Relaxed structures: P2/c MgWO4(110) on P41212 SiO2(001)

2 cells of MgWO4(110) on 3 of SiO2(001), with [001] along [100]; the film is strained by +1.6% and +0.8% in the plane and −1.1% along its normal. The learned potential PET-MAD placed the film on the substrate, for up to three pairs of terminations. DFT then relaxed up to 6 Å on each side of the interface, with the rest of the substrate held and the rest of the film rigid, and the same atoms of each slab alone.

The strained slab of P2/c MgWO4(110) alone (24 Mg, 96 O and 24 W atoms), relaxed in r2SCAN+rVV10:
144
Lattice="4.9536 0 0 0 14.861 0 0 0 35.84" pbc="T T F"
O 3.293 8.243 6.922
O 2.927 1.741 7.424
O 3.756 13.611 7.454
O 3.717 5.433 7.557
Mg 3.346 3.622 8.086
W 3.172 7.047 8.148
W 3.013 0.167 8.257
Mg 3.755 11.96 8.526
O 1.46 6.838 8.565
O 0.053 10.474 8.697
O 1.409 14.421 8.653
O 0.122 2.951 8.758
O 3.972 7.667 9.695
O 3.908 0.373 9.791
O 2.358 3.981 9.838
O 2.285 11.525 9.801
W 0.759 10.456 10.314
W 0.764 3.053 10.39
Mg 0.702 6.836 10.372
O 4.635 12.494 10.422
O 1.522 8.878 10.533
Mg 0.666 14.341 10.485
O 1.503 1.43 10.631
O 4.786 4.981 10.612
O 4.16 2.751 11.432
O 2.449 6.284 11.417
O 4.148 10.223 11.359
Mg 3.248 8.3 11.534
O 2.425 13.732 11.459
Mg 3.216 0.971 11.649
W 3.22 4.687 11.63
W 3.176 12.128 11.645
O 1.616 11.18 12.124
O 1.673 3.713 12.184
O 4.953 7.416 12.313
O 4.908 14.823 12.333
O 3.937 4.784 13.273
O 3.937 12.214 13.273
O 2.285 1.023 13.413
O 2.285 8.454 13.413
W 0.716 0.039 13.958
Mg 0.694 3.849 13.964
W 0.716 7.47 13.958
Mg 0.694 11.279 13.964
O 4.737 2.002 14.162
O 1.475 5.871 14.153
O 4.737 9.432 14.162
O 1.475 13.301 14.153
O 2.42 3.309 14.979
O 4.112 7.183 14.973
O 2.42 10.739 14.979
O 4.112 14.613 14.973
W 3.181 1.712 15.18
Mg 3.202 5.335 15.171
W 3.181 9.142 15.18
Mg 3.202 12.765 15.171
O 1.609 0.727 15.721
O 1.609 8.158 15.721
O 4.911 4.401 15.865
O 4.911 11.832 15.865
O 3.915 1.778 16.826
O 3.915 9.208 16.826
O 2.264 5.448 16.966
O 2.264 12.878 16.966
Mg 0.673 0.843 17.517
W 0.695 4.464 17.511
Mg 0.673 8.273 17.517
W 0.695 11.894 17.511
O 1.453 2.865 17.706
O 4.715 6.426 17.715
O 1.453 10.295 17.706
O 4.715 13.857 17.715
O 2.399 0.303 18.532
O 4.09 4.177 18.526
O 2.399 7.733 18.532
O 4.09 11.608 18.526
Mg 3.181 2.329 18.725
W 3.16 6.136 18.733
Mg 3.181 9.759 18.725
W 3.16 13.567 18.733
O 1.587 5.152 19.274
O 1.587 12.582 19.274
O 4.89 1.395 19.418
O 4.89 8.826 19.418
O 3.894 6.202 20.379
O 3.894 13.633 20.379
O 2.243 2.442 20.519
O 2.243 9.873 20.519
W 0.673 1.458 21.064
Mg 0.651 5.268 21.07
W 0.673 8.888 21.064
Mg 0.651 12.698 21.07
O 4.694 3.42 21.268
O 1.432 7.289 21.259
O 4.694 10.851 21.268
O 1.432 14.72 21.259
O 4.069 1.171 22.079
O 2.377 4.727 22.085
O 4.069 8.602 22.079
O 2.377 12.158 22.085
W 3.138 3.13 22.286
Mg 3.159 6.753 22.278
W 3.138 10.561 22.286
Mg 3.159 14.184 22.278
O 1.566 2.146 22.827
O 1.566 9.576 22.827
O 4.869 5.82 22.971
O 4.869 13.251 22.971
O 3.871 3.186 23.921
O 3.871 10.617 23.921
O 2.192 6.869 24.094
O 2.192 14.3 24.094
Mg 0.62 2.248 24.63
W 0.629 5.886 24.622
Mg 0.62 9.678 24.63
W 0.629 13.317 24.622
O 1.409 4.294 24.801
O 1.409 11.725 24.801
O 4.645 0.415 24.862
O 4.645 7.845 24.862
O 2.335 1.721 25.644
O 4.038 5.575 25.645
O 2.335 9.152 25.644
O 4.038 13.005 25.645
Mg 3.154 3.718 25.797
Mg 3.154 11.148 25.797
W 3.074 0.114 25.859
W 3.074 7.545 25.859
O 1.484 6.561 26.429
O 1.484 13.992 26.429
O 4.871 2.903 26.467
O 4.871 10.334 26.467
O 3.708 0.106 27.512
O 3.708 7.537 27.512
O 2.437 3.581 27.64
O 2.437 11.012 27.64
W 0.756 3.24 28.029
W 0.756 10.671 28.029
Mg 0.407 6.708 28.109
Mg 0.407 14.139 28.109
O 0.21 4.821 28.734
O 0.21 12.251 28.734
O 0.696 1.709 28.911
O 0.696 9.14 28.911
